Relaxed structures: amorphous Al0.8Hf0.2O0.97N0.42 on 4H-SiC

The learned potential PET-MAD made the insulator by melting and quenching. DFT then relaxed each cell, the stacks only partly.

A periodic stack with two interfaces, and hydrogen caps where the channel is cut (Al40C120H24Hf10N24O56Si120), relaxed in r2SCAN:
394
Lattice="9.2284 5.328 0 -9.2284 5.328 0 0 0 44.9943" pbc="T T T"
Si -0.024 0.033 0.009
Si -6.187 5.328 0.034
Si 3.051 5.359 0.028
Si -1.547 2.73 0.099
Si 1.549 2.657 0.098
Si 1.495 8 0.11
C -3.083 1.794 0.603
C -0.011 1.802 0.643
C -4.64 4.449 0.606
C -7.728 4.464 0.649
C -1.536 4.488 0.64
C 1.514 4.459 0.589
C 4.616 4.49 0.597
C 7.686 4.463 0.593
C -6.136 7.101 0.645
C -3.082 7.114 0.62
C -0.033 7.127 0.637
C 3.082 7.126 0.616
Si -0.003 1.779 2.536
Si -4.619 4.439 2.506
Si 1.53 4.445 2.503
Si 7.689 4.442 2.495
Si -1.532 4.456 2.514
Si 4.619 4.452 2.496
Si -6.14 7.099 2.525
Si -3.077 7.104 2.501
Si -0.014 7.105 2.511
Si 3.087 7.103 2.518
Si 6.143 7.102 2.504
Si 1.525 9.772 2.533
C -1.538 0.888 3.142
C 1.538 0.888 3.142
C -6.152 3.552 3.142
C -3.076 3.552 3.142
C 0 3.552 3.142
C 3.076 3.552 3.142
C 6.152 3.552 3.142
C -4.614 6.216 3.142
C -1.538 6.216 3.142
C 1.538 6.216 3.142
C 4.614 6.216 3.142
C 0 8.88 3.142
Si -1.538 0.888 5.036
Si 1.538 0.888 5.036
Si -6.152 3.552 5.036
Si -3.076 3.552 5.036
Si 0 3.552 5.036
Si 3.076 3.552 5.036
Si 6.152 3.552 5.036
Si -4.614 6.216 5.036
Si -1.538 6.216 5.036
Si 1.538 6.216 5.036
Si 4.614 6.216 5.036
Si 0 8.88 5.036
C -3.076 1.776 5.666
C 0 1.776 5.666
C 3.076 1.776 5.666
C -7.69 4.44 5.666
C -4.614 4.44 5.666
C -1.538 4.44 5.666
C 1.538 4.44 5.666
C 4.614 4.44 5.666
C 7.69 4.44 5.666
C -3.076 7.104 5.666
C 0 7.104 5.666
C 3.076 7.104 5.666
Si -3.076 1.776 7.554
Si 0 1.776 7.554
Si 3.076 1.776 7.554
Si -7.69 4.44 7.554
Si -4.614 4.44 7.554
Si -1.538 4.44 7.554
Si 1.538 4.44 7.554
Si 4.614 4.44 7.554
Si 7.69 4.44 7.554
Si -3.076 7.104 7.554
Si 0 7.104 7.554
Si 3.076 7.104 7.554
C 0 0 8.178
C -4.614 2.664 8.178
C -1.538 2.664 8.178
C 1.538 2.664 8.178
C 4.614 2.664 8.178
C -6.152 5.328 8.178
C -3.076 5.328 8.178
C 0 5.328 8.178
C 3.076 5.328 8.178
C 6.152 5.328 8.178
C -1.538 7.992 8.178
C 1.538 7.992 8.178
Si 0 0 10.071
Si -4.614 2.664 10.071
Si -1.538 2.664 10.071
Si 1.538 2.664 10.071
Si 4.614 2.664 10.071
Si -6.152 5.328 10.071
Si -3.076 5.328 10.071
Si 0 5.328 10.071
Si 3.076 5.328 10.071
Si 6.152 5.328 10.071
Si -1.538 7.992 10.071
Si 1.538 7.992 10.071
C -3.076 1.776 10.702
C 0 1.776 10.702
C 3.076 1.776 10.702
C -7.69 4.44 10.702
C -4.614 4.44 10.702
C -1.538 4.44 10.702
C 1.538 4.44 10.702
C 4.614 4.44 10.702
C 7.69 4.44 10.702
C -3.076 7.104 10.702
C 0 7.104 10.702
C 3.076 7.104 10.702
H -3.076 1.776 11.772
H 0 1.776 11.772
H 3.076 1.776 11.772
H -7.69 4.44 11.772
H -4.614 4.44 11.772
H -1.538 4.44 11.772
H 1.538 4.44 11.772
H 4.614 4.44 11.772
H 7.69 4.44 11.772
H -3.076 7.104 11.772
H 0 7.104 11.772
H 3.076 7.104 11.772
H -3.076 1.776 15.632
H 0 1.776 15.632
H 3.076 1.776 15.632
H -7.69 4.44 15.632
H -4.614 4.44 15.632
H -1.538 4.44 15.632
H 1.538 4.44 15.632
H 4.614 4.44 15.632
H 7.69 4.44 15.632
H -3.076 7.104 15.632
H 0 7.104 15.632
H 3.076 7.104 15.632
C -3.076 1.776 16.702
C 0 1.776 16.702
C 3.076 1.776 16.702
C -7.69 4.44 16.702
C -4.614 4.44 16.702
C -1.538 4.44 16.702
C 1.538 4.44 16.702
C 4.614 4.44 16.702
C 7.69 4.44 16.702
C -3.076 7.104 16.702
C 0 7.104 16.702
C 3.076 7.104 16.702
Si 0 0 17.333
Si -4.614 2.664 17.333
Si -1.538 2.664 17.333
Si 1.538 2.664 17.333
Si 4.614 2.664 17.333
Si -6.152 5.328 17.333
Si -3.076 5.328 17.333
Si 0 5.328 17.333
Si 3.076 5.328 17.333
Si 6.152 5.328 17.333
Si -1.538 7.992 17.333
Si 1.538 7.992 17.333
C 0 0 19.227
C -4.614 2.664 19.227
C -1.538 2.664 19.227
C 1.538 2.664 19.227
C 4.614 2.664 19.227
C -6.152 5.328 19.227
C -3.076 5.328 19.227
C 0 5.328 19.227
C 3.076 5.328 19.227
C 6.152 5.328 19.227
C -1.538 7.992 19.227
C 1.538 7.992 19.227
Si -3.076 1.776 19.85
Si 0 1.776 19.85
Si 3.076 1.776 19.85
Si -7.69 4.44 19.85
Si -4.614 4.44 19.85
Si -1.538 4.44 19.85
Si 1.538 4.44 19.85
Si 4.614 4.44 19.85
Si 7.69 4.44 19.85
Si -3.076 7.104 19.85
Si 0 7.104 19.85
Si 3.076 7.104 19.85
C -3.076 1.776 21.738
C 0 1.776 21.738
C 3.076 1.776 21.738
C -7.69 4.44 21.738
C -4.614 4.44 21.738
C -1.538 4.44 21.738
C 1.538 4.44 21.738
C 4.614 4.44 21.738
C 7.69 4.44 21.738
C -3.076 7.104 21.738
C 0 7.104 21.738
C 3.076 7.104 21.738
Si -1.538 0.888 22.369
Si 1.538 0.888 22.369
Si -6.152 3.552 22.369
Si -3.076 3.552 22.369
Si 0 3.552 22.369
Si 3.076 3.552 22.369
Si 6.152 3.552 22.369
Si -4.614 6.216 22.369
Si -1.538 6.216 22.369
Si 1.538 6.216 22.369
Si 4.614 6.216 22.369
Si 0 8.88 22.369
C -1.538 0.888 24.262
C 1.538 0.888 24.262
C -6.152 3.552 24.262
C -3.076 3.552 24.262
C 0 3.552 24.262
C 3.076 3.552 24.262
C 6.152 3.552 24.262
C -4.614 6.216 24.262
C -1.538 6.216 24.262
C 1.538 6.216 24.262
C 4.614 6.216 24.262
C 0 8.88 24.262
Si 0.003 1.774 24.896
Si -7.693 4.441 24.884
Si -4.61 4.443 24.882
Si -1.539 4.438 24.925
Si 1.543 4.436 24.885
Si 4.621 4.427 24.903
Si -6.147 7.103 24.895
Si -3.078 7.095 24.907
Si -0.002 7.095 24.886
Si 3.079 7.094 24.867
Si 6.155 7.096 24.911
Si -1.542 9.76 24.878
C 1.565 4.416 26.748
C 3.093 7.077 26.736
C -1.539 9.734 26.745
C 0.017 1.753 26.793
C -4.609 4.43 26.77
C -1.538 4.419 26.845
C 4.642 4.394 26.79
C -6.144 7.079 26.789
C -3.078 7.061 26.796
C 0.005 7.076 26.762
C 6.163 7.075 26.839
C 1.534 9.756 26.8
Si 1.549 7.958 27.305
Si 4.613 7.985 27.338
Si 1.563 2.665 27.378
Si -6.146 5.311 27.373
Si 3.113 5.285 27.397
Si 6.174 5.268 27.434
Si -1.544 7.956 27.395
Si -0.038 10.62 27.371
Si -1.513 2.642 27.463
Si -3.085 5.298 27.471
Si 0.045 5.285 27.452
Si -4.602 7.942 27.488
O 1.639 2.732 29.039
O 8.98 5.273 29.033
O 1.638 7.91 28.973
O 4.412 8.088 28.992
O -1.407 2.543 29.081
O 6.266 5.094 29.094
O -6.126 5.319 29.069
O -3.281 5.316 29.144
N 0.242 5.311 29.122
N 3.193 5.34 29.11
N -1.562 7.941 29.11
N -4.608 7.83 29.212
Al 3.046 7.066 29.737
Al -0.523 1.4 30.018
Al -3.066 7.041 30.095
Hf 0.056 7.048 30.091
Al 1.567 4.443 30.179
Al -1.512 9.578 30.204
Hf -4.936 4.374 30.427
Hf 4.689 4.381 30.359
Hf 2.895 1.708 30.451
O 0.938 1.414 31.098
O 1.816 6.204 31.123
O 2.94 3.539 31.179
O -1.668 6.332 31.226
O 3.442 8.08 31.221
O -0.002 8.873 31.166
O -4.334 6.222 31.295
O 0.29 3.821 31.415
N -2.819 8.816 31.434
N 7.901 6.017 31.575
O -6.436 5.231 31.698
N 4.717 5.776 31.873
Al -0.948 4.878 32.047
Al 3.179 6.655 32.234
Al -0.295 2.277 32.374
Hf -8.399 4.904 32.416
Al -1.781 7.609 32.719
O -1.668 3.447 32.792
Hf 6.369 5.244 32.819
Al -4.528 5.986 33.131
O -0.518 6.031 33.277
O -4.152 4.33 33.579
O -3.207 7.117 33.665
O -1.092 9.004 33.66
N 0.468 1.294 33.822
O 2.771 6.654 33.918
O 1.561 9.029 33.873
O -5.678 7.124 33.977
Al -2.735 3.419 34.236
N 6.675 6.777 34.55
Al 1.898 2.208 34.604
Al 2.884 5.04 34.719
N 1.332 3.984 34.794
N 4.711 4.569 34.771
Al -0.199 5.209 34.826
Al -4.236 8.046 34.858
Al 2.742 8.125 34.983
Al -0.834 1.034 35.132
Al 0.009 8.645 35.109
N -1.741 4.335 35.569
O -0.56 6.922 35.593
Al 5.339 6.153 35.684
O -0.619 10.107 36.014
N 4.214 7.707 36.14
O 1.477 8.487 36.19
O 2.39 5.597 36.314
O 2.44 2.025 36.363
N -3.824 7.138 36.422
O -0.512 1.827 36.733
Hf -2.055 6.263 36.801
Al -1.3 3.411 37.199
Hf 1.682 3.794 37.19
Al -5.374 6.555 37.175
O -5.715 4.78 37.282
Al -4.433 3.602 37.474
O 5.288 5.891 37.523
Al 3.401 6.296 37.52
O -0.061 4.638 37.629
Al 8.824 5.51 37.658
Al 2.056 9.029 37.725
O -2.924 4.647 37.91
O 3.189 4.547 38.321
O -8.007 5.165 38.309
O -1.115 7.212 38.389
N 2.14 7.335 38.63
O -1.809 2.605 38.777
O -5.579 7.033 38.883
O 1.199 2.584 39.002
N 7.722 4.906 38.985
N -4.445 2.99 39.258
Hf 6.252 6.264 39.287
Al 0.431 6.614 39.319
Al -7.185 6.361 39.392
Al -2.848 3.837 39.551
Al -1.648 8.489 39.676
Hf 4.169 3.607 39.836
Al 3.44 7.297 39.965
Al 0.877 3.418 40.535
N 4.458 5.76 40.499
N 0.678 5.254 40.613
N -3.228 8.593 40.614
O -0.569 7.439 40.736
O -7.09 5.6 40.95
O -2.251 4.627 41.029
O 2.655 3.304 41.114
O -2.656 1.974 41.314
O 2.5 7.624 41.385
O 0.139 2.025 41.476
Al -0.889 5.796 41.577
Al 5.135 6.425 42.123
Al 1.497 6.34 42.328
Al 1.448 0.983 42.37
Al -1.299 1.319 42.386
Al -2.915 3.679 42.488
Al -3.051 8.799 42.454
Al 2.924 8.836 42.606
Al 3.072 3.549 42.774
N -4.586 2.751 43.111
N 6.326 5.38 43.12
N 0.009 5.577 43.18
O 0.005 0.297 43.317
N 4.627 2.87 43.276
O 2.91 5.316 43.274
O -1.704 8.072 43.329
O 1.756 2.517 43.432
O -1.623 2.76 43.434
O -6.439 5.172 43.359
O -3.069 5.176 43.385
O 1.604 7.956 43.471
Si -4.602 2.69 44.926
Si -0.04 5.394 44.861
Si 6.178 5.354 44.888
Si -1.561 8.006 44.939
Si 4.638 2.69 44.959
Si -3.088 5.348 44.989

A periodic stack with two interfaces, and hydrogen caps where the channel is cut (Al40C120H24Hf10N24O56Si120), relaxed in r2SCAN:
394
Lattice="9.2284 5.328 0 -9.2284 5.328 0 0 0 46.3722" pbc="T T T"
Si -1.534 2.613 0.001
Si -6.098 5.299 0.038
Si 3.048 5.295 0.007
Si 6.13 5.339 0.031
Si -9.157 5.363 0.001
Si 4.666 7.952 0.045
Si -1.522 7.976 0.284
C -6.126 7.107 0.542
C 0.032 7.084 0.528
C -7.662 4.442 0.65
C -1.52 4.426 0.564
C 1.537 4.415 0.634
C -3.07 7.084 0.585
C 3.071 7.096 0.559
C -1.515 9.774 0.569
C 0.016 1.778 0.658
C -4.583 4.411 0.669
C 4.611 4.445 0.652
C 6.171 7.077 0.696
Si 0.009 1.781 2.515
Si 3.076 1.782 2.475
Si -7.68 4.441 2.513
Si -4.606 4.43 2.524
Si -1.533 4.432 2.475
Si 1.534 4.428 2.502
Si 4.606 4.444 2.517
Si 7.694 4.447 2.531
Si -3.081 7.095 2.524
Si 0.012 7.095 2.508
Si 3.075 7.105 2.483
Si 6.152 7.101 2.539
C -1.538 0.888 3.142
C 1.538 0.888 3.142
C -6.152 3.552 3.142
C -3.076 3.552 3.142
C 0 3.552 3.142
C 3.076 3.552 3.142
C 6.152 3.552 3.142
C -4.614 6.216 3.142
C -1.538 6.216 3.142
C 1.538 6.216 3.142
C 4.614 6.216 3.142
C 0 8.88 3.142
Si -1.538 0.888 5.036
Si 1.538 0.888 5.036
Si -6.152 3.552 5.036
Si -3.076 3.552 5.036
Si 0 3.552 5.036
Si 3.076 3.552 5.036
Si 6.152 3.552 5.036
Si -4.614 6.216 5.036
Si -1.538 6.216 5.036
Si 1.538 6.216 5.036
Si 4.614 6.216 5.036
Si 0 8.88 5.036
C -3.076 1.776 5.666
C 0 1.776 5.666
C 3.076 1.776 5.666
C -7.69 4.44 5.666
C -4.614 4.44 5.666
C -1.538 4.44 5.666
C 1.538 4.44 5.666
C 4.614 4.44 5.666
C 7.69 4.44 5.666
C -3.076 7.104 5.666
C 0 7.104 5.666
C 3.076 7.104 5.666
Si -3.076 1.776 7.554
Si 0 1.776 7.554
Si 3.076 1.776 7.554
Si -7.69 4.44 7.554
Si -4.614 4.44 7.554
Si -1.538 4.44 7.554
Si 1.538 4.44 7.554
Si 4.614 4.44 7.554
Si 7.69 4.44 7.554
Si -3.076 7.104 7.554
Si 0 7.104 7.554
Si 3.076 7.104 7.554
C 0 0 8.178
C -4.614 2.664 8.178
C -1.538 2.664 8.178
C 1.538 2.664 8.178
C 4.614 2.664 8.178
C -6.152 5.328 8.178
C -3.076 5.328 8.178
C 0 5.328 8.178
C 3.076 5.328 8.178
C 6.152 5.328 8.178
C -1.538 7.992 8.178
C 1.538 7.992 8.178
Si 0 0 10.071
Si -4.614 2.664 10.071
Si -1.538 2.664 10.071
Si 1.538 2.664 10.071
Si 4.614 2.664 10.071
Si -6.152 5.328 10.071
Si -3.076 5.328 10.071
Si 0 5.328 10.071
Si 3.076 5.328 10.071
Si 6.152 5.328 10.071
Si -1.538 7.992 10.071
Si 1.538 7.992 10.071
C -3.076 1.776 10.702
C 0 1.776 10.702
C 3.076 1.776 10.702
C -7.69 4.44 10.702
C -4.614 4.44 10.702
C -1.538 4.44 10.702
C 1.538 4.44 10.702
C 4.614 4.44 10.702
C 7.69 4.44 10.702
C -3.076 7.104 10.702
C 0 7.104 10.702
C 3.076 7.104 10.702
H -3.076 1.776 11.772
H 0 1.776 11.772
H 3.076 1.776 11.772
H -7.69 4.44 11.772
H -4.614 4.44 11.772
H -1.538 4.44 11.772
H 1.538 4.44 11.772
H 4.614 4.44 11.772
H 7.69 4.44 11.772
H -3.076 7.104 11.772
H 0 7.104 11.772
H 3.076 7.104 11.772
H -3.076 1.776 15.632
H 0 1.776 15.632
H 3.076 1.776 15.632
H -7.69 4.44 15.632
H -4.614 4.44 15.632
H -1.538 4.44 15.632
H 1.538 4.44 15.632
H 4.614 4.44 15.632
H 7.69 4.44 15.632
H -3.076 7.104 15.632
H 0 7.104 15.632
H 3.076 7.104 15.632
C -3.076 1.776 16.702
C 0 1.776 16.702
C 3.076 1.776 16.702
C -7.69 4.44 16.702
C -4.614 4.44 16.702
C -1.538 4.44 16.702
C 1.538 4.44 16.702
C 4.614 4.44 16.702
C 7.69 4.44 16.702
C -3.076 7.104 16.702
C 0 7.104 16.702
C 3.076 7.104 16.702
Si 0 0 17.333
Si -4.614 2.664 17.333
Si -1.538 2.664 17.333
Si 1.538 2.664 17.333
Si 4.614 2.664 17.333
Si -6.152 5.328 17.333
Si -3.076 5.328 17.333
Si 0 5.328 17.333
Si 3.076 5.328 17.333
Si 6.152 5.328 17.333
Si -1.538 7.992 17.333
Si 1.538 7.992 17.333
C 0 0 19.227
C -4.614 2.664 19.227
C -1.538 2.664 19.227
C 1.538 2.664 19.227
C 4.614 2.664 19.227
C -6.152 5.328 19.227
C -3.076 5.328 19.227
C 0 5.328 19.227
C 3.076 5.328 19.227
C 6.152 5.328 19.227
C -1.538 7.992 19.227
C 1.538 7.992 19.227
Si -3.076 1.776 19.85
Si 0 1.776 19.85
Si 3.076 1.776 19.85
Si -7.69 4.44 19.85
Si -4.614 4.44 19.85
Si -1.538 4.44 19.85
Si 1.538 4.44 19.85
Si 4.614 4.44 19.85
Si 7.69 4.44 19.85
Si -3.076 7.104 19.85
Si 0 7.104 19.85
Si 3.076 7.104 19.85
C -3.076 1.776 21.738
C 0 1.776 21.738
C 3.076 1.776 21.738
C -7.69 4.44 21.738
C -4.614 4.44 21.738
C -1.538 4.44 21.738
C 1.538 4.44 21.738
C 4.614 4.44 21.738
C 7.69 4.44 21.738
C -3.076 7.104 21.738
C 0 7.104 21.738
C 3.076 7.104 21.738
Si -1.538 0.888 22.369
Si 1.538 0.888 22.369
Si -6.152 3.552 22.369
Si -3.076 3.552 22.369
Si 0 3.552 22.369
Si 3.076 3.552 22.369
Si 6.152 3.552 22.369
Si -4.614 6.216 22.369
Si -1.538 6.216 22.369
Si 1.538 6.216 22.369
Si 4.614 6.216 22.369
Si 0 8.88 22.369
C -1.538 0.888 24.262
C 1.538 0.888 24.262
C -6.152 3.552 24.262
C -3.076 3.552 24.262
C 0 3.552 24.262
C 3.076 3.552 24.262
C 6.152 3.552 24.262
C -4.614 6.216 24.262
C -1.538 6.216 24.262
C 1.538 6.216 24.262
C 4.614 6.216 24.262
C 0 8.88 24.262
Si -3.074 1.783 24.914
Si 0.001 1.773 24.912
Si 3.066 1.773 24.858
Si -4.617 4.432 24.912
Si -1.541 4.432 24.9
Si 1.525 4.444 24.899
Si 7.696 4.448 24.92
Si 4.615 4.45 24.864
Si -3.071 7.094 24.859
Si 0.001 7.107 24.887
Si 3.069 7.112 24.926
Si 1.529 9.766 24.906
C -3.088 1.793 26.791
C 0.011 1.768 26.78
C 3.052 1.791 26.782
C -1.555 4.436 26.759
C 7.673 4.449 26.835
C -4.644 4.452 26.794
C 1.515 4.457 26.787
C 4.603 4.459 26.821
C -3.084 7.095 26.781
C -0.027 7.113 26.754
C 3.053 7.119 26.839
C 1.505 9.782 26.779
Si -4.622 7.986 27.066
Si -1.509 2.657 27.442
Si -6.189 5.332 27.382
Si -0.048 5.342 27.366
Si 3.031 5.342 27.413
Si 6.153 5.373 27.446
Si -1.554 7.986 27.39
Si -0.006 0.023 27.516
Si -4.62 2.69 27.487
Si 1.502 2.69 27.466
Si -3.099 5.3 27.48
Si 1.476 8.022 27.458
O -6.373 5.4 29.013
O -0.078 5.402 29.04
O -1.544 7.854 29.039
N -1.435 2.61 29.14
N -3.013 5.279 29.145
O 3.063 5.276 29.071
O 6.11 5.472 29.098
N 1.532 2.712 29.162
N -4.573 2.766 29.216
N 1.312 8.063 29.178
N 9.172 5.325 29.263
Al -2.89 3.542 29.92
Al -0.323 8.872 30.023
Al 7.622 6.115 30.116
Al -1.705 6.202 30.068
Al 1.467 1.033 30.234
Al -0.004 3.582 30.16
Hf -6.287 3.723 30.239
Al 1.309 6.361 30.218
Al 2.693 3.746 30.308
Hf 4.595 6.292 30.516
O 1.319 4.69 30.952
O 2.768 7.135 31.033
O -0.211 7.032 31.056
O -1.59 9.625 31.148
O 4.141 4.409 31.215
N -2.854 1.758 31.285
O 2.83 2.22 31.271
N -1.611 4.357 31.259
N 0.159 2.04 31.555
N -7.22 4.993 31.55
O -2.687 6.882 31.587
Al -1.407 2.678 32.156
N -4.43 4.035 32.236
Al -2.94 5.194 32.306
Al -2.391 8.535 32.293
Al -0.533 6.527 32.768
Hf 1.865 1.962 32.915
Al -3.816 2.367 32.854
Al -6.024 4.649 32.911
Al 4.019 4.587 32.997
N 4.206 6.403 33.12
O 5.452 3.472 33.448
O -1.065 8.169 33.47
N 1.025 6.307 33.644
O -2.273 2.653 33.708
O -1.86 5.632 33.695
Al 2.662 7.146 33.834
N -5.761 6.218 33.9
N 2.753 3.612 34.063
N 2.213 8.955 34.33
Hf -4.707 7.703 34.885
O 0.89 0.928 34.967
Hf 0.195 8.326 35.02
Hf 1.355 4.979 35.147
Al -6.833 5.334 35.171
Al -2.321 2.672 35.5
Al -1.672 5.59 35.478
O 2.8 6.337 35.515
N -0.893 3.916 35.873
O 7.201 6.257 35.895
O -3.24 6.388 35.947
N -4.018 3.011 36.074
N -0.163 6.577 36.105
Al -0.286 0.676 36.248
N -0.63 9.482 36.535
O -5.932 5.643 36.585
Al 3.919 7.153 36.575
N 5.241 3.509 36.797
Al 6.771 4.721 36.884
Al -4.897 4.303 37.011
O 1.869 3.958 37.077
Al 0.098 3.64 37.443
Al -3.576 7.092 37.632
O 3.073 8.366 37.623
O -0.148 1.859 37.673
O 4.177 5.905 37.781
Hf -0.239 6.947 38.11
Hf 3.607 3.921 38.197
O -4.032 5.062 38.344
O 6.772 5.712 38.501
N -0.259 4.953 38.718
O -5.051 7.345 38.709
N -2.108 6.931 38.753
Al -1.052 1.304 39.137
Al 5.218 6.204 39.194
Al 2.718 8.095 39.323
Hf -2.24 5.034 39.539
O 1.298 7.021 39.596
Al -5.261 5.843 39.711
O -6.558 4.443 39.932
O 4.573 4.705 39.934
O 0.047 0.397 40.036
O -1.858 2.678 39.974
O 2.098 4.142 40.103
N 4.194 7.394 40.276
Al 0.636 5.247 40.468
O -4.011 5.079 40.791
Al -7.734 5.471 40.842
O -6.478 6.747 40.781
O -1.013 4.794 41.229
Al 2.244 2.932 41.425
Al -4.567 3.494 41.388
Hf 3.47 5.628 41.37
Al -1.392 3.051 41.718
O 1.53 5.609 42.094
O 0.66 2.948 42.312
O -1.404 1.456 42.582
O -3.195 3.231 42.562
O 3.285 3.8 42.581
O -8.004 5.431 42.579
O -5.709 3.857 42.698
O 4.894 5.865 42.725
Al 0.177 1.45 43.515
Al 1.46 4.432 43.641
Al -7.2 4.338 43.712
Al 6.296 6.949 43.659
Al -4.392 4.197 43.92
Al 4.516 4.473 43.885
O 1.35 2.705 44.656
O 4.81 2.937 44.709
O 2.998 5.092 44.727
O -3.236 5.239 44.711
O 0.215 5.195 44.657
O 1.547 8.253 44.654
O -1.59 2.357 44.78
O -4.336 2.624 44.783
O -5.959 5.095 44.777
O 5.992 5.4 44.764
O -8.974 5.46 44.771
Si 1.52 2.652 46.31
Si 4.645 2.704 46.295
Si -3.069 5.282 46.314
Si 0.031 5.267 46.254
Si 1.564 8.044 46.26
